Relaxed surfaces of Pd2Ni3Si5 (P21/c)

Miller indices refer to the conventional cell with roughly a = 16.8 Å, b = 5.4 Å, c = 6.7 Å, beta = 120.0°. A slab's termination, or an adsorbate's site, needn't be the most stable one. Unless it was free, the lattice is the bulk crystal's, which may come from another functional.

A (100) slab (12 Ni, 8 Pd and 20 Si atoms), relaxed in r2SCAN:
40
Lattice="5.4153 0 0 0 6.7144 0 0 0 27.6967" pbc="T T F"
Si 4.542 2.335 7.333
Si 3.581 5.692 7.333
Pd 0.011 0.299 8.206
Pd 2.697 3.657 8.206
Pd 2.777 0.951 8.501
Pd 5.346 4.308 8.501
Si 0.961 2.298 9.265
Si 1.747 5.655 9.265
Si 4.414 0.848 10.34
Si 3.709 4.206 10.34
Ni 2.682 2.213 11.036
Ni 0.026 5.57 11.036
Ni 5.396 2.808 11.33
Ni 2.727 6.165 11.33
Si 0.994 0.815 11.995
Si 1.714 4.173 11.995
Si 3.71 2.731 13.017
Si 4.413 6.088 13.017
Ni 2.681 0.742 13.69
Ni 0.027 4.099 13.69
Ni 5.388 1.345 14.006
Ni 2.735 4.702 14.006
Si 1.705 2.713 14.679
Si 1.003 6.07 14.679
Si 3.701 1.272 15.701
Si 4.422 4.629 15.701
Ni 0.02 2.637 16.367
Ni 2.688 5.994 16.367
Ni 2.733 3.232 16.661
Ni 5.39 6.589 16.661
Si 1.706 1.239 17.357
Si 1.001 4.596 17.357
Si 4.454 3.147 18.432
Si 3.669 6.504 18.432
Pd 0.07 1.137 19.196
Pd 2.638 4.494 19.196
Pd 2.719 1.788 19.491
Pd 5.404 5.145 19.491
Si 0.873 3.109 20.364
Si 1.834 6.466 20.364

A (100) slab with CO added as an adsorbate (1 C, 12 Ni, 1 O, 8 Pd and 20 Si atoms), relaxed in r2SCAN with the first 30 atoms held:
42
Lattice="5.4153 0 0 0 6.7144 0 0 0 27.6967" pbc="T T F"
Si 4.542 2.335 6.083
Si 3.581 5.692 6.083
Pd 0.011 0.299 6.956
Pd 2.697 3.657 6.956
Pd 2.777 0.951 7.251
Pd 5.346 4.308 7.251
Si 0.961 2.298 8.015
Si 1.747 5.655 8.015
Si 4.414 0.848 9.09
Si 3.709 4.206 9.09
Ni 2.682 2.213 9.786
Ni 0.026 5.57 9.786
Ni 5.396 2.808 10.08
Ni 2.727 6.165 10.08
Si 0.994 0.815 10.745
Si 1.714 4.173 10.745
Si 3.71 2.731 11.767
Si 4.413 6.088 11.767
Ni 2.681 0.742 12.44
Ni 0.027 4.099 12.44
Ni 5.388 1.345 12.756
Ni 2.735 4.702 12.756
Si 1.705 2.713 13.429
Si 1.003 6.07 13.429
Si 3.701 1.272 14.451
Si 4.422 4.629 14.451
Ni 0.02 2.637 15.117
Ni 2.688 5.994 15.117
Ni 2.733 3.232 15.411
Ni 5.39 6.589 15.411
Si 1.701 1.248 16.102
Si 0.986 4.591 16.099
Si 4.492 3.075 17.193
Si 3.698 6.469 17.182
Pd 2.665 4.437 17.911
Pd 0.081 1.089 18.033
Pd 2.735 1.732 18.269
Pd 5.394 5.067 18.278
Si 0.929 3.074 19.142
Si 1.803 6.377 19.054
C 2.424 6.241 20.764
O 2.776 6.168 21.852

A (100) slab with CO added as an adsorbate (1 C, 12 Ni, 1 O, 8 Pd and 20 Si atoms), relaxed in r2SCAN with the first 30 atoms held:
42
Lattice="5.4153 0 0 0 6.7144 0 0 0 27.6967" pbc="T T F"
Si 4.542 2.335 6.083
Si 3.581 5.692 6.083
Pd 0.011 0.299 6.956
Pd 2.697 3.657 6.956
Pd 2.777 0.951 7.251
Pd 5.346 4.308 7.251
Si 0.961 2.298 8.015
Si 1.747 5.655 8.015
Si 4.414 0.848 9.09
Si 3.709 4.206 9.09
Ni 2.682 2.213 9.786
Ni 0.026 5.57 9.786
Ni 5.396 2.808 10.08
Ni 2.727 6.165 10.08
Si 0.994 0.815 10.745
Si 1.714 4.173 10.745
Si 3.71 2.731 11.767
Si 4.413 6.088 11.767
Ni 2.681 0.742 12.44
Ni 0.027 4.099 12.44
Ni 5.388 1.345 12.756
Ni 2.735 4.702 12.756
Si 1.705 2.713 13.429
Si 1.003 6.07 13.429
Si 3.701 1.272 14.451
Si 4.422 4.629 14.451
Ni 0.02 2.637 15.117
Ni 2.688 5.994 15.117
Ni 2.733 3.232 15.411
Ni 5.39 6.589 15.411
Si 1.719 1.222 16.003
Si 1.041 4.637 16.211
Si 4.444 3.293 17.23
Si 3.651 6.45 17.205
Pd 0.034 1.18 17.72
Pd 2.726 1.844 18.029
Pd 2.625 4.595 18.24
Pd 0.003 5.159 18.388
Si 0.936 2.915 19.216
Si 1.593 0.108 19.255
C 1.024 1.553 20.714
O 0.876 1.506 21.874

A (100) slab (12 Ni, 8 Pd and 20 Si atoms), relaxed in HSE06+D4 with the first 30 atoms held:
40
Lattice="5.4153 0 0 0 6.7144 0 0 0 27.6967" pbc="T T F"
Si 4.542 2.335 6.083
Si 3.581 5.692 6.083
Pd 0.011 0.299 6.956
Pd 2.697 3.657 6.956
Pd 2.777 0.951 7.251
Pd 5.346 4.308 7.251
Si 0.961 2.298 8.015
Si 1.747 5.655 8.015
Si 4.414 0.848 9.09
Si 3.709 4.206 9.09
Ni 2.682 2.213 9.786
Ni 0.026 5.57 9.786
Ni 5.396 2.808 10.08
Ni 2.727 6.165 10.08
Si 0.994 0.815 10.745
Si 1.714 4.173 10.745
Si 3.71 2.731 11.767
Si 4.413 6.088 11.767
Ni 2.681 0.742 12.44
Ni 0.027 4.099 12.44
Ni 5.388 1.345 12.756
Ni 2.735 4.702 12.756
Si 1.705 2.713 13.429
Si 1.003 6.07 13.429
Si 3.701 1.272 14.451
Si 4.422 4.629 14.451
Ni 0.02 2.637 15.117
Ni 2.688 5.994 15.117
Ni 2.733 3.232 15.411
Ni 5.39 6.589 15.411
Si 1.706 1.241 16.034
Si 1.001 4.598 16.034
Si 4.439 3.22 17.108
Si 3.684 6.577 17.108
Pd 0.073 1.213 17.843
Pd 2.635 4.57 17.843
Pd 2.725 1.867 18.146
Pd 5.398 5.224 18.146
Si 0.877 3.185 18.956
Si 1.831 6.542 18.956

A (100) slab with CO added as an adsorbate (1 C, 12 Ni, 1 O, 8 Pd and 20 Si atoms), relaxed in HSE06+D4 with the first 30 atoms held:
42
Lattice="5.4153 0 0 0 6.7144 0 0 0 27.6967" pbc="T T F"
Si 4.542 2.335 6.083
Si 3.581 5.692 6.083
Pd 0.011 0.299 6.956
Pd 2.697 3.657 6.956
Pd 2.777 0.951 7.251
Pd 5.346 4.308 7.251
Si 0.961 2.298 8.015
Si 1.747 5.655 8.015
Si 4.414 0.848 9.09
Si 3.709 4.206 9.09
Ni 2.682 2.213 9.786
Ni 0.026 5.57 9.786
Ni 5.396 2.808 10.08
Ni 2.727 6.165 10.08
Si 0.994 0.815 10.745
Si 1.714 4.173 10.745
Si 3.71 2.731 11.767
Si 4.413 6.088 11.767
Ni 2.681 0.742 12.44
Ni 0.027 4.099 12.44
Ni 5.388 1.345 12.756
Ni 2.735 4.702 12.756
Si 1.705 2.713 13.429
Si 1.003 6.07 13.429
Si 3.701 1.272 14.451
Si 4.422 4.629 14.451
Ni 0.02 2.637 15.117
Ni 2.688 5.994 15.117
Ni 2.733 3.232 15.411
Ni 5.39 6.589 15.411
Si 1.691 1.255 16.03
Si 0.998 4.601 16.04
Si 4.477 3.141 17.122
Si 3.702 6.521 17.12
Pd 2.67 4.495 17.83
Pd 0.075 1.154 17.936
Pd 2.735 1.801 18.17
Pd 5.389 5.138 18.199
Si 1.798 6.45 18.902
Si 0.927 3.141 18.987
C 2.605 6.349 20.552
O 3.04 6.272 21.6
